Relaxed point defects in ZnMoO4 (P-1)

Each is one defect in a periodic cell, named by the atoms that it adds and removes. Nearby atoms may have rearranged, and its site needn't be the most stable one. Unless it was free, the lattice is the bulk crystal's, which may come from another functional.

One interstitial Au atom (AuMo12O48Zn12, charge +3), loosely relaxed in r2SCAN:
73
Lattice="-5.1471 -8.2396 -0.0003 -4.1528 1.6767 -9.1001 8.7619 -8.0463 -0.0199" pbc="T T T"
Au 4.606 -6.375 -9.097
O 0.075 -7.414 -8.493
O -7.458 -7.161 -8.506
O -0.057 -4.182 -8.53
O -0.143 -10.26 -8.408
O -1.823 -1.931 -8.446
O -6.893 -4.141 -8.262
Zn -4.847 -4.063 -8.266
Zn 1.951 -4.088 -8.264
O -0.851 -13.086 -7.824
O -2.92 -4.523 -7.807
Mo -1.448 -3.474 -7.725
Mo 0.392 -11.657 -7.564
O -5.145 -5.948 -6.964
O 1.835 -5.673 -6.995
Mo -6.659 -6.845 -6.864
Mo 0.406 -6.807 -6.915
O -2.869 -10.961 -6.829
O -5.113 -2.623 -6.834
O -3.086 -8.067 -6.655
Zn -3.14 -6.115 -6.549
O 3.968 -7.829 -6.415
O -1.071 -5.992 -6.264
Zn 3.62 -5.961 -6.179
O -6.314 -8.34 -6.099
O 0.898 -14.006 -5.957
O -1.032 -3.231 -6.004
O 0.606 -11.253 -5.856
O 0.831 -8.151 -5.911
Mo -2.919 -9.57 -5.756
Mo 3.925 -9.442 -5.646
O -3.282 -1.684 -4.905
O -1.445 -9.491 -4.836
O -3.217 -5.134 -4.756
Zn -1.263 -1.687 -4.82
Zn 0.579 -9.681 -4.581
O -4.295 -9.666 -4.547
O 3.75 -4.967 -4.531
Zn -1.121 -4.928 -4.502
Zn 0.724 -12.927 -4.259
O 2.676 -9.469 -4.327
O 2.743 -12.918 -4.176
O 0.899 -5.121 -4.243
Mo -4.466 -5.17 -3.438
Mo 2.372 -5.052 -3.32
O -1.379 -6.479 -3.187
O -1.154 -3.372 -3.205
O 0.476 -11.397 -3.064
O -1.432 -0.612 -3.121
O 5.788 -6.273 -2.978
Zn -4.183 -8.659 -2.902
O 0.521 -8.638 -2.817
O -4.511 -6.789 -2.685
Zn 2.596 -8.509 -2.527
O 2.527 -6.556 -2.424
O 4.572 -12.004 -2.233
Mo -0.958 -7.817 -2.174
Mo 6.121 -7.772 -2.216
O 2.33 -3.663 -2.245
O -2.391 -8.946 -2.087
O 4.603 -8.655 -2.125
Mo -0.945 -2.963 -1.501
Mo 0.897 -11.144 -1.349
O 2.375 -10.099 -1.276
O 0.306 -1.536 -1.25
Zn 4.293 -10.569 -0.806
Zn -2.5 -10.53 -0.819
O 6.338 -10.47 -0.812
O 1.275 -12.685 -0.625
O 6.915 -7.46 -0.569
O -0.63 -7.201 -0.599
O -0.415 -4.357 -0.65
O -0.491 -10.431 -0.543

One interstitial Au atom (AuMo12O48Zn12, charge +1), loosely relaxed in r2SCAN:
73
Lattice="-5.1471 -8.2396 -0.0003 -4.1528 1.6767 -9.1001 8.7619 -8.0463 -0.0199" pbc="T T T"
O 0.057 -10.127 -8.485
O -7.035 -7.419 -8.485
O 0.018 -7.345 -8.486
O -6.921 -4.278 -8.403
O -0.01 -4.201 -8.425
O -1.809 -2 -8.427
Zn -4.881 -4.223 -8.285
Zn 2.05 -4.085 -8.335
Au 3.075 -8.198 -8.11
O -1.066 -12.649 -7.846
O -2.879 -4.563 -7.831
Mo 0.416 -11.618 -7.68
Mo -1.422 -3.505 -7.662
O -5.09 -5.886 -6.968
O -3.21 -10.859 -6.894
Mo -6.599 -6.855 -6.912
Mo 0.405 -6.772 -6.905
O 1.879 -5.725 -6.94
O -4.925 -2.82 -6.705
O -3.063 -8.011 -6.582
Zn -3.131 -6.081 -6.519
O 3.986 -7.818 -6.35
Zn 3.834 -5.799 -6.434
O 0.772 -13.959 -6.234
O -1.039 -5.909 -6.246
O 0.75 -11.258 -5.964
O -6.303 -8.241 -5.909
O 0.761 -8.139 -5.888
O -1.093 -3.183 -5.925
Mo -3.009 -9.562 -5.745
Mo 3.983 -9.535 -5.614
O -1.472 -9.696 -4.935
O -3.258 -1.613 -4.789
Zn 0.519 -9.78 -4.674
O -3.191 -5.132 -4.73
O 3.784 -4.962 -4.651
Zn -1.2 -1.621 -4.711
O -4.294 -9.606 -4.46
Zn -1.073 -4.891 -4.498
Zn 0.757 -12.995 -4.429
O 2.694 -9.572 -4.387
O 2.758 -13.01 -4.226
O 0.94 -4.888 -4.186
Mo -4.455 -5.17 -3.434
Mo 2.483 -5.051 -3.389
O 5.748 -6.425 -3.272
O 0.527 -11.45 -3.209
O -1.264 -6.489 -3.249
O -1.254 -3.392 -3.205
O 0.515 -8.746 -2.92
O -1.285 -0.682 -2.884
Zn -4.329 -8.668 -2.678
Zn 2.57 -8.547 -2.594
O -4.442 -6.743 -2.63
O 2.532 -6.624 -2.591
O 4.552 -11.935 -2.286
Mo 6.042 -7.797 -2.256
O -2.398 -8.884 -2.174
O 4.537 -8.777 -2.197
Mo -0.925 -7.858 -2.242
O 2.704 -3.791 -2.206
Mo 0.871 -11.133 -1.479
Mo -0.872 -3.026 -1.529
O 0.599 -2.026 -1.416
O 2.339 -10.086 -1.32
Zn 4.29 -10.467 -0.882
Zn -2.545 -10.541 -0.803
O 6.386 -10.289 -0.793
O 1.253 -12.636 -0.714
O -0.516 -10.413 -0.691
O -0.52 -7.283 -0.669
O 6.434 -7.229 -0.671
O -0.531 -4.48 -0.675

One interstitial Au atom (AuMo12O48Zn12, charge -1), loosely relaxed in r2SCAN:
73
Lattice="-5.1471 -8.2396 -0.0003 -4.1528 1.6767 -9.1001 8.7619 -8.0463 -0.0199" pbc="T T T"
O -6.852 -7.383 -8.586
O 0 -10.202 -8.503
O -0.017 -7.372 -8.498
O -1.706 -2.016 -8.504
O -6.986 -4.373 -8.414
O 0.001 -4.269 -8.416
Zn 2.078 -4.128 -8.299
Zn -4.943 -4.103 -8.213
Au -4.264 -0.196 -7.886
O -1.086 -12.75 -7.805
O -2.891 -4.504 -7.806
Mo 0.363 -11.692 -7.684
Mo -1.391 -3.504 -7.674
Mo -6.545 -6.887 -6.953
O 1.877 -5.806 -6.983
O -3.226 -10.852 -6.897
Mo 0.394 -6.806 -6.919
O -5.074 -5.862 -6.928
O -5.158 -2.726 -6.756
O -3.032 -7.995 -6.559
Zn 3.838 -6.167 -6.479
Zn -3.114 -6.049 -6.516
O 0.803 -14.058 -6.246
O -1.035 -5.903 -6.233
O 0.675 -11.348 -5.957
O -6.203 -8.299 -6
O -1.037 -3.162 -5.95
O 0.726 -8.194 -5.932
Mo -2.998 -9.563 -5.739
Mo 3.906 -9.44 -5.596
O 3.62 -7.655 -5.237
O -1.453 -9.731 -4.953
O -3.273 -1.703 -4.909
Zn 0.568 -9.815 -4.682
O -3.187 -5.105 -4.729
O 3.77 -4.895 -4.73
Zn -1.273 -1.625 -4.704
Zn 0.706 -12.981 -4.501
O -4.277 -9.6 -4.458
Zn -1.055 -4.841 -4.476
O 2.594 -9.845 -4.355
O 0.953 -4.907 -4.274
O 2.729 -13.085 -4.234
Mo -4.473 -5.154 -3.452
Mo 2.502 -5.052 -3.469
O 0.522 -11.486 -3.179
O -1.239 -6.413 -3.201
O 5.687 -6.327 -3.21
O -1.223 -3.318 -3.203
O -1.3 -0.545 -2.978
O 0.516 -8.684 -2.937
Zn 2.628 -8.546 -2.812
Zn -4.339 -8.642 -2.684
O -4.398 -6.714 -2.621
O 2.541 -6.602 -2.617
O 4.487 -11.918 -2.304
Mo 6.024 -7.739 -2.269
O 2.683 -3.759 -2.296
O -2.367 -8.835 -2.226
O 4.542 -8.75 -2.22
Mo -0.895 -7.802 -2.216
Mo 0.907 -11.131 -1.473
Mo -0.921 -2.969 -1.476
O 2.357 -10.071 -1.363
O 0.582 -1.923 -1.414
Zn -2.533 -10.535 -0.899
Zn 4.332 -10.451 -0.873
O 6.377 -10.284 -0.865
O 1.275 -12.618 -0.653
O -0.49 -10.381 -0.721
O 6.442 -7.208 -0.68
O -0.601 -4.474 -0.68
O -0.512 -7.246 -0.627

One interstitial Au atom (AuMo12O48Zn12, charge -3), loosely relaxed in r2SCAN:
73
Lattice="-5.1471 -8.2396 -0.0003 -4.1528 1.6767 -9.1001 8.7619 -8.0463 -0.0199" pbc="T T T"
O -6.896 -7.363 -8.608
O 0.052 -10.216 -8.531
O -0.049 -7.362 -8.51
O -1.632 -2.016 -8.525
O -6.978 -4.423 -8.415
O 0.025 -4.311 -8.43
Zn 2.081 -4.134 -8.295
Zn -4.947 -4.087 -8.213
Au -4.205 -0.224 -7.878
O -1.086 -12.741 -7.809
O -2.899 -4.474 -7.801
Mo 0.38 -11.711 -7.673
Mo -1.361 -3.52 -7.669
Mo -6.557 -6.867 -6.969
O -5.062 -5.851 -6.969
O 1.892 -5.822 -7.006
Mo 0.387 -6.8 -6.929
O -3.207 -10.908 -6.818
O -5.228 -2.732 -6.723
O -3.013 -8.021 -6.614
Zn -3.12 -6.067 -6.566
Zn 3.844 -6.213 -6.507
O 0.775 -14.05 -6.24
O -1.055 -5.9 -6.245
O -6.223 -8.278 -5.984
O 0.653 -11.348 -5.935
O 0.705 -8.189 -5.923
O -1.02 -3.17 -5.933
Mo -2.988 -9.559 -5.724
Mo 3.892 -9.44 -5.589
O 3.563 -7.656 -5.214
O -1.455 -9.706 -4.898
O -3.285 -1.711 -4.901
Zn 0.577 -9.809 -4.679
O -3.191 -5.151 -4.742
O 3.778 -4.918 -4.722
Zn -1.28 -1.612 -4.725
Zn 0.703 -12.996 -4.494
O -4.274 -9.55 -4.455
Zn -1.054 -4.844 -4.489
O 2.736 -13.095 -4.288
O 2.59 -9.844 -4.321
O 0.961 -4.958 -4.327
Mo -4.479 -5.159 -3.473
Mo 2.496 -5.058 -3.482
O 0.528 -11.493 -3.179
O -1.234 -6.406 -3.196
O 5.731 -6.323 -3.182
O -1.222 -3.307 -3.249
O -1.287 -0.561 -2.976
O 0.527 -8.681 -2.937
Zn 2.634 -8.525 -2.806
Zn -4.34 -8.631 -2.654
O -4.42 -6.697 -2.585
O 2.542 -6.577 -2.563
O 4.478 -11.876 -2.376
O 2.641 -3.707 -2.37
O -2.376 -8.823 -2.204
O 4.533 -8.737 -2.196
Mo -0.888 -7.803 -2.205
Mo 6.042 -7.754 -2.242
Mo 0.903 -11.119 -1.47
Mo -0.943 -2.952 -1.507
O 2.362 -10.073 -1.352
O 0.578 -1.923 -1.395
Zn -2.539 -10.539 -0.89
Zn 4.339 -10.457 -0.868
O 6.364 -10.241 -0.866
O -0.497 -10.348 -0.73
O 6.496 -7.239 -0.651
O -0.642 -4.456 -0.661
O 1.246 -12.609 -0.623
O -0.469 -7.257 -0.618

One interstitial Au atom (AuMo12O48Zn12, charge -2, atomic moments summing to 0.9 μB), loosely relaxed in r2SCAN:
73
Lattice="-5.1471 -8.2396 -0.0003 -4.1528 1.6767 -9.1001 8.7619 -8.0463 -0.0199" pbc="T T T"
O -6.865 -7.366 -8.603
O 0.003 -10.204 -8.508
O -0.039 -7.365 -8.502
O -1.686 -2.005 -8.511
O -6.989 -4.38 -8.423
O 0.013 -4.272 -8.432
Zn 2.075 -4.133 -8.299
Zn -4.949 -4.09 -8.211
Au -4.22 -0.211 -7.882
O -1.091 -12.75 -7.807
O -2.897 -4.49 -7.803
Mo 0.363 -11.698 -7.68
Mo -1.381 -3.504 -7.674
Mo -6.55 -6.884 -6.96
O 1.879 -5.813 -6.991
O -3.216 -10.867 -6.87
Mo 0.389 -6.807 -6.921
O -5.072 -5.851 -6.948
O -5.19 -2.724 -6.736
O -3.027 -8 -6.573
Zn 3.845 -6.189 -6.499
Zn -3.119 -6.05 -6.539
O 0.79 -14.056 -6.244
O -1.043 -5.908 -6.23
O -6.206 -8.294 -5.988
O 0.665 -11.353 -5.948
O 0.72 -8.198 -5.929
O -1.028 -3.17 -5.941
Mo -2.994 -9.56 -5.731
Mo 3.901 -9.433 -5.592
O 3.592 -7.65 -5.226
O -1.452 -9.72 -4.933
O -3.279 -1.7 -4.903
Zn 0.575 -9.818 -4.681
O -3.193 -5.115 -4.736
O 3.77 -4.904 -4.734
Zn -1.275 -1.623 -4.711
Zn 0.703 -12.99 -4.502
O -4.269 -9.585 -4.451
Zn -1.055 -4.834 -4.482
O 2.592 -9.845 -4.341
O 0.959 -4.918 -4.286
O 2.73 -13.091 -4.248
Mo -4.475 -5.159 -3.46
Mo 2.505 -5.057 -3.475
O 0.523 -11.485 -3.185
O -1.24 -6.411 -3.206
O 5.699 -6.324 -3.197
O -1.227 -3.303 -3.231
O -1.295 -0.546 -2.977
O 0.522 -8.682 -2.936
Zn 2.632 -8.542 -2.81
Zn -4.341 -8.645 -2.664
O -4.4 -6.714 -2.612
O 2.542 -6.596 -2.597
O 4.483 -11.911 -2.327
Mo 6.03 -7.745 -2.257
O 2.684 -3.744 -2.324
O -2.365 -8.836 -2.22
O 4.539 -8.749 -2.21
Mo -0.893 -7.801 -2.216
Mo 0.909 -11.132 -1.476
Mo -0.932 -2.964 -1.49
O 2.361 -10.076 -1.361
O 0.587 -1.926 -1.402
Zn -2.534 -10.537 -0.894
Zn 4.338 -10.455 -0.866
O 6.366 -10.271 -0.856
O 1.273 -12.622 -0.651
O -0.485 -10.38 -0.719
O 6.464 -7.223 -0.666
O -0.615 -4.471 -0.666
O -0.496 -7.252 -0.627

One interstitial Au atom (AuMo12O48Zn12, atomic moments summing to 0.9 μB), loosely relaxed in r2SCAN:
73
Lattice="-5.1471 -8.2396 -0.0003 -4.1528 1.6767 -9.1001 8.7619 -8.0463 -0.0199" pbc="T T T"
O 0.046 -10.125 -8.468
O -7.035 -7.423 -8.487
O -0.02 -7.33 -8.476
O -0.004 -4.218 -8.452
O -1.8 -2.006 -8.462
O -6.94 -4.291 -8.395
Zn -4.889 -4.192 -8.285
Zn 2.047 -4.089 -8.332
Au 3.074 -8.196 -8.112
O -1.074 -12.653 -7.837
O -2.875 -4.572 -7.846
Mo 0.407 -11.622 -7.669
Mo -1.418 -3.511 -7.69
O -5.087 -5.892 -6.976
O -3.213 -10.858 -6.884
Mo -6.593 -6.865 -6.914
Mo 0.398 -6.762 -6.901
O 1.87 -5.713 -6.929
O -4.909 -2.875 -6.657
O -3.046 -8.005 -6.587
Zn -3.129 -6.072 -6.528
O 4 -7.831 -6.355
Zn 3.835 -5.834 -6.449
O 0.777 -13.97 -6.234
O -1.041 -5.893 -6.233
O -1.08 -3.17 -5.967
O 0.744 -11.274 -5.949
O -6.291 -8.252 -5.915
O 0.736 -8.131 -5.88
Mo -3.005 -9.554 -5.741
Mo 3.984 -9.55 -5.6
O -1.466 -9.7 -4.93
Zn 0.534 -9.775 -4.673
O -3.191 -5.14 -4.733
O 3.794 -4.976 -4.67
O -3.262 -1.6 -4.743
Zn -1.221 -1.639 -4.693
O -4.286 -9.578 -4.465
Zn -1.065 -4.865 -4.488
Zn 0.758 -13.007 -4.428
O 2.658 -9.563 -4.387
O 2.758 -13.033 -4.224
O 0.963 -4.888 -4.209
Mo -4.449 -5.17 -3.435
Mo 2.498 -5.064 -3.404
O 5.727 -6.417 -3.252
O -1.236 -3.324 -3.294
O 0.532 -11.458 -3.207
O -1.24 -6.473 -3.245
O 0.516 -8.754 -2.905
O -1.282 -0.635 -2.888
Zn -4.342 -8.668 -2.651
Zn 2.58 -8.563 -2.605
O -4.421 -6.733 -2.613
O 2.532 -6.636 -2.598
O 4.547 -11.927 -2.297
O -2.388 -8.867 -2.184
O 4.528 -8.776 -2.164
Mo -0.915 -7.847 -2.233
Mo 6.038 -7.795 -2.239
O 2.739 -3.798 -2.235
Mo -0.88 -3.035 -1.557
Mo 0.864 -11.13 -1.476
O 0.625 -2.019 -1.445
O 2.337 -10.095 -1.309
Zn 4.31 -10.459 -0.868
Zn -2.574 -10.539 -0.829
O 6.368 -10.278 -0.78
O 1.243 -12.631 -0.7
O -0.53 -10.411 -0.696
O -0.518 -7.296 -0.651
O 6.449 -7.227 -0.655
O -0.594 -4.508 -0.664

One interstitial Au atom (AuMo12O48Zn12, charge +2, atomic moments summing to 0.9 μB), relaxed in r2SCAN:
73
Lattice="-5.1471 -8.2396 -0.0003 -4.1528 1.6767 -9.1001 8.7619 -8.0463 -0.0199" pbc="T T T"
Au 4.605 -6.375 -9.099
O 0.073 -7.386 -8.475
O -7.337 -7.245 -8.498
O -0.034 -4.192 -8.497
O -0.097 -10.198 -8.403
O -1.814 -1.955 -8.44
O -6.915 -4.179 -8.291
Zn -4.867 -4.099 -8.263
Zn 2.007 -4.118 -8.287
O -0.944 -12.92 -7.824
O -2.912 -4.529 -7.809
Mo -1.433 -3.486 -7.708
Mo 0.391 -11.628 -7.579
O -5.132 -5.923 -6.955
O 1.857 -5.693 -6.96
Mo -6.64 -6.851 -6.871
Mo 0.415 -6.795 -6.893
O -2.98 -10.926 -6.847
O -5.099 -2.642 -6.834
O -3.087 -8.04 -6.621
Zn -3.134 -6.092 -6.534
O 3.937 -7.85 -6.403
O -1.058 -5.962 -6.246
Zn 3.71 -5.948 -6.245
O 0.838 -14.004 -6.037
O -6.301 -8.319 -6.042
O -1.042 -3.213 -5.985
O 0.64 -11.262 -5.861
O 0.812 -8.149 -5.889
Mo -2.95 -9.564 -5.747
Mo 3.921 -9.458 -5.641
O -1.453 -9.547 -4.858
O -3.285 -1.669 -4.886
Zn -1.27 -1.679 -4.772
O -3.213 -5.112 -4.745
Zn 0.563 -9.708 -4.588
O 3.757 -4.969 -4.561
O -4.302 -9.655 -4.52
Zn -1.108 -4.91 -4.488
Zn 0.724 -12.936 -4.31
O 2.667 -9.504 -4.332
O 2.74 -12.943 -4.192
O 0.908 -5.071 -4.22
Mo -4.468 -5.16 -3.436
Mo 2.406 -5.056 -3.332
O -1.358 -6.473 -3.194
O -1.187 -3.36 -3.213
O 0.494 -11.407 -3.091
O 5.761 -6.3 -3.042
O -1.38 -0.617 -3.043
Zn -4.257 -8.673 -2.837
O 0.512 -8.659 -2.83
O -4.485 -6.77 -2.68
Zn 2.589 -8.525 -2.54
O 2.54 -6.579 -2.455
O 4.553 -11.98 -2.239
Mo -0.963 -7.826 -2.186
Mo 6.096 -7.768 -2.21
O 2.438 -3.694 -2.233
O -2.405 -8.927 -2.12
O 4.588 -8.691 -2.126
Mo -0.941 -2.989 -1.497
Mo 0.884 -11.133 -1.369
O 2.364 -10.089 -1.269
O 0.397 -1.699 -1.254
Zn -2.556 -10.504 -0.793
Zn 4.316 -10.521 -0.813
O 6.364 -10.436 -0.788
O -0.454 -4.418 -0.669
O 1.266 -12.663 -0.636
O -0.515 -10.427 -0.581
O 6.792 -7.374 -0.583
O -0.623 -7.231 -0.606

One interstitial Ag atom (AgMo12O48Zn12, charge +1), relaxed in r2SCAN:
73
Lattice="-5.1471 -8.2396 -0.0003 -4.1528 1.6767 -9.1001 8.7619 -8.0463 -0.0199" pbc="T T T"
Ag 4.594 -6.385 -9.089
O 0.039 -7.334 -8.479
O -0.035 -10.152 -8.429
O -7.08 -7.361 -8.446
O -6.935 -4.227 -8.363
O -0.014 -4.209 -8.43
O -1.776 -1.976 -8.424
Zn -4.88 -4.142 -8.273
Zn 2.035 -4.084 -8.304
O -1.032 -12.756 -7.832
O -2.891 -4.523 -7.802
Mo -1.414 -3.49 -7.659
Mo 0.397 -11.616 -7.623
O -3.13 -10.86 -6.877
Mo -6.576 -6.829 -6.855
Mo 0.407 -6.756 -6.898
O -5.091 -5.841 -6.943
O 1.875 -5.706 -6.942
O -5.037 -2.658 -6.845
O -3.076 -7.998 -6.561
O 3.929 -7.846 -6.547
Zn -3.125 -6.058 -6.504
Zn 3.776 -5.92 -6.338
O 0.786 -13.964 -6.164
O -1.046 -5.898 -6.224
O 0.707 -11.258 -5.906
O -6.237 -8.224 -5.893
O 0.765 -8.126 -5.899
O -1.064 -3.179 -5.93
Mo -2.981 -9.551 -5.73
Mo 3.948 -9.418 -5.708
O -1.45 -9.64 -4.904
O -3.267 -1.549 -4.909
O -3.205 -5.139 -4.69
Zn -1.254 -1.642 -4.705
Zn 0.566 -9.724 -4.643
O 3.764 -4.965 -4.62
O -4.288 -9.637 -4.465
Zn -1.09 -4.879 -4.452
Zn 0.729 -12.955 -4.389
O 2.686 -9.455 -4.41
O 2.745 -13.059 -4.205
O 0.927 -4.972 -4.192
Mo -4.473 -5.182 -3.397
Mo 2.454 -5.05 -3.358
O 0.547 -11.419 -3.167
O -1.293 -6.476 -3.193
O 5.717 -6.364 -3.188
O -1.231 -3.343 -3.19
O 0.522 -8.702 -2.874
O -1.314 -0.631 -2.931
Zn -4.308 -8.68 -2.74
Zn 2.602 -8.54 -2.597
O -4.451 -6.753 -2.559
O 2.551 -6.6 -2.522
O 4.5 -11.939 -2.261
O 4.569 -8.756 -2.164
Mo -0.932 -7.847 -2.197
Mo 6.051 -7.766 -2.237
O 2.596 -3.736 -2.218
O -2.402 -8.896 -2.145
Mo -0.922 -2.996 -1.471
Mo 0.896 -11.111 -1.437
O 2.369 -10.072 -1.292
O 0.501 -1.852 -1.255
Zn -2.556 -10.513 -0.788
Zn 4.355 -10.465 -0.821
O 1.26 -12.625 -0.675
O -0.506 -10.395 -0.666
O 6.407 -10.39 -0.732
O -0.491 -4.463 -0.672
O -0.555 -7.273 -0.618
O 6.551 -7.248 -0.638

One interstitial Ag atom (AgMo12O48Zn12, charge +3), loosely relaxed in r2SCAN:
73
Lattice="-5.1471 -8.2396 -0.0003 -4.1528 1.6767 -9.1001 8.7619 -8.0463 -0.0199" pbc="T T T"
Ag 4.603 -6.378 -9.093
O 0.072 -7.396 -8.494
O -7.441 -7.162 -8.511
O -0.051 -4.178 -8.511
O -0.131 -10.246 -8.406
O -1.826 -1.932 -8.438
O -6.899 -4.153 -8.267
Zn -4.849 -4.079 -8.267
Zn 1.972 -4.097 -8.275
O -0.861 -13.058 -7.823
O -2.919 -4.525 -7.802
Mo -1.448 -3.474 -7.716
Mo 0.392 -11.649 -7.565
O -5.146 -5.929 -6.964
O 1.839 -5.667 -6.987
Mo -6.656 -6.834 -6.871
Mo 0.404 -6.792 -6.915
O -2.876 -10.956 -6.838
O -5.103 -2.623 -6.838
O -3.084 -8.063 -6.653
O 3.951 -7.815 -6.508
Zn -3.142 -6.112 -6.541
O -1.072 -5.977 -6.26
Zn 3.639 -5.948 -6.191
O -6.298 -8.324 -6.103
O 0.876 -14.011 -5.967
O -1.047 -3.225 -5.99
O 0.618 -11.255 -5.855
O 0.821 -8.141 -5.915
Mo -2.92 -9.569 -5.758
Mo 3.925 -9.409 -5.685
O -3.28 -1.613 -4.934
O -1.444 -9.497 -4.842
Zn -1.264 -1.672 -4.821
O -3.226 -5.168 -4.727
Zn 0.583 -9.677 -4.595
O -4.295 -9.661 -4.547
O 3.749 -4.972 -4.528
Zn -1.121 -4.929 -4.494
O 2.687 -9.432 -4.357
Zn 0.723 -12.937 -4.261
O 2.741 -12.984 -4.154
O 0.9 -5.113 -4.234
Mo -4.467 -5.203 -3.404
Mo 2.374 -5.051 -3.314
O -1.368 -6.49 -3.19
O -1.166 -3.374 -3.203
O 0.489 -11.402 -3.074
O -1.411 -0.609 -3.112
O 5.775 -6.286 -2.977
Zn -4.205 -8.68 -2.883
O 0.525 -8.652 -2.824
O -4.498 -6.805 -2.601
Zn 2.6 -8.511 -2.535
O 2.528 -6.559 -2.422
O 4.56 -12.004 -2.231
Mo -0.956 -7.832 -2.179
Mo 6.12 -7.78 -2.212
O 2.339 -3.667 -2.232
O -2.395 -8.952 -2.094
O 4.606 -8.674 -2.125
Mo -0.945 -2.975 -1.497
Mo 0.896 -11.143 -1.356
O 2.374 -10.098 -1.281
O 0.311 -1.564 -1.247
Zn 4.295 -10.555 -0.806
Zn -2.522 -10.517 -0.802
O 6.342 -10.467 -0.802
O 1.277 -12.683 -0.63
O -0.498 -10.434 -0.559
O 6.896 -7.458 -0.566
O -0.628 -7.216 -0.604
O -0.423 -4.374 -0.649

One interstitial Ag atom (AgMo12O48Zn12, charge -1), loosely relaxed in r2SCAN:
73
Lattice="-5.1471 -8.2396 -0.0003 -4.1528 1.6767 -9.1001 8.7619 -8.0463 -0.0199" pbc="T T T"
O -7.178 -7.393 -8.452
O 0.028 -7.265 -8.467
O -1.763 -2.005 -8.47
O 0.137 -9.985 -8.384
O -7.047 -4.31 -8.405
O 0.009 -4.231 -8.44
Zn -4.967 -4.203 -8.27
Zn 2.057 -4.077 -8.291
O -2.876 -4.525 -7.827
O -1.077 -12.503 -7.746
Mo -1.395 -3.501 -7.671
Mo 0.42 -11.508 -7.588
O -5.093 -5.826 -6.994
O 1.91 -5.698 -6.952
Mo -6.552 -6.896 -6.865
Mo 0.427 -6.726 -6.883
O -3.245 -10.811 -6.839
O -5.089 -2.714 -6.84
O -3.08 -7.956 -6.499
Zn -3.143 -6.023 -6.516
Zn 3.87 -5.959 -6.501
O 3.835 -7.925 -6.436
O 0.766 -14.078 -6.159
O -1.032 -5.865 -6.215
O -1.053 -3.147 -5.957
O -6.205 -8.306 -5.902
O 0.772 -8.104 -5.871
O 0.77 -11.285 -5.834
Mo -3.022 -9.524 -5.682
Mo 3.91 -9.504 -5.66
O -1.461 -9.668 -4.903
O -3.287 -1.622 -4.89
O -3.189 -5.038 -4.748
O 3.753 -4.997 -4.706
Zn 0.553 -9.724 -4.644
Zn -1.268 -1.648 -4.645
Zn 0.737 -12.958 -4.447
O -4.277 -9.612 -4.389
Zn -1.077 -4.875 -4.447
O 2.665 -9.559 -4.345
O 2.76 -13.001 -4.216
O 0.938 -4.937 -4.199
Mo -4.439 -5.102 -3.438
Mo 2.496 -5.077 -3.415
O -1.295 -3.318 -3.255
O -1.297 -6.498 -3.221
O 5.682 -6.296 -3.184
O 0.532 -11.455 -3.137
O 0.51 -8.734 -2.876
O -1.294 -0.528 -2.934
O -4.353 -6.68 -2.663
Zn -4.392 -8.65 -2.605
Zn 2.618 -8.574 -2.576
O 2.553 -6.641 -2.589
O 4.543 -11.889 -2.259
O 2.714 -3.785 -2.263
Mo -0.951 -7.875 -2.209
Mo 6.028 -7.707 -2.225
O -2.432 -8.905 -2.143
O 4.567 -8.775 -2.101
Mo -0.947 -3.091 -1.5
Mo 0.873 -11.103 -1.421
O 2.351 -10.075 -1.262
O 0.55 -2.098 -1.343
Zn -2.585 -10.527 -0.804
Zn 4.436 -10.401 -0.826
O -0.534 -10.379 -0.653
O 6.514 -10.296 -0.688
O -0.664 -4.616 -0.708
O 1.241 -12.602 -0.628
O -0.551 -7.336 -0.624
O 6.658 -7.208 -0.641
Ag -5.113 -8.204 -0.001

One interstitial Ag atom (AgMo12O48Zn12, atomic moments summing to 0.9 μB), relaxed in r2SCAN:
73
Lattice="-5.1471 -8.2396 -0.0003 -4.1528 1.6767 -9.1001 8.7619 -8.0463 -0.0199" pbc="T T T"
Ag 4.61 -6.372 -9.101
O -7.165 -7.356 -8.466
O 0.037 -7.306 -8.464
O -1.77 -1.99 -8.454
O 0.049 -10.071 -8.412
O -6.979 -4.272 -8.371
O 0.001 -4.219 -8.438
Zn -4.921 -4.171 -8.271
Zn 2.052 -4.088 -8.296
O -1.043 -12.649 -7.795
O -2.886 -4.526 -7.821
Mo -1.407 -3.496 -7.674
Mo 0.408 -11.563 -7.601
O -5.092 -5.838 -6.98
Mo -6.579 -6.855 -6.871
Mo 0.423 -6.74 -6.887
O 1.902 -5.704 -6.946
O -3.143 -10.855 -6.844
O -5.06 -2.685 -6.829
O -3.069 -7.99 -6.561
O 3.889 -7.882 -6.495
Zn -3.135 -6.052 -6.519
Zn 3.83 -5.932 -6.393
O -1.042 -5.884 -6.227
O 0.77 -14.02 -6.143
O -1.059 -3.164 -5.953
O 0.727 -11.273 -5.859
O -6.235 -8.266 -5.921
O 0.774 -8.112 -5.883
Mo -2.985 -9.536 -5.712
Mo 3.93 -9.454 -5.679
O -1.448 -9.62 -4.885
O -3.279 -1.584 -4.89
O -3.198 -5.104 -4.723
Zn -1.261 -1.642 -4.691
Zn 0.569 -9.724 -4.637
O 3.756 -4.98 -4.644
Zn -1.091 -4.878 -4.458
Zn 0.737 -12.959 -4.401
O -4.28 -9.618 -4.448
O 2.675 -9.497 -4.372
O 2.755 -13.022 -4.207
O 0.925 -4.981 -4.21
Mo -4.454 -5.15 -3.418
Mo 2.46 -5.065 -3.381
O -1.298 -6.49 -3.213
O 5.708 -6.335 -3.174
O -1.252 -3.329 -3.236
O 0.534 -11.438 -3.14
O -1.294 -0.58 -2.95
O 0.519 -8.717 -2.868
Zn -4.353 -8.669 -2.696
Zn 2.612 -8.549 -2.573
O -4.41 -6.72 -2.599
O 2.547 -6.612 -2.534
O 4.532 -11.917 -2.269
Mo -0.946 -7.863 -2.21
Mo 6.054 -7.746 -2.223
O 2.617 -3.746 -2.249
O -2.424 -8.899 -2.148
O 4.568 -8.765 -2.116
Mo -0.934 -3.039 -1.495
Mo 0.88 -11.106 -1.418
O 2.358 -10.076 -1.273
O 0.515 -1.952 -1.298
Zn -2.58 -10.514 -0.798
Zn 4.394 -10.432 -0.829
O -0.529 -10.383 -0.656
O 6.453 -10.333 -0.725
O -0.573 -4.532 -0.687
O 1.243 -12.612 -0.639
O -0.56 -7.298 -0.632
O 6.639 -7.246 -0.628
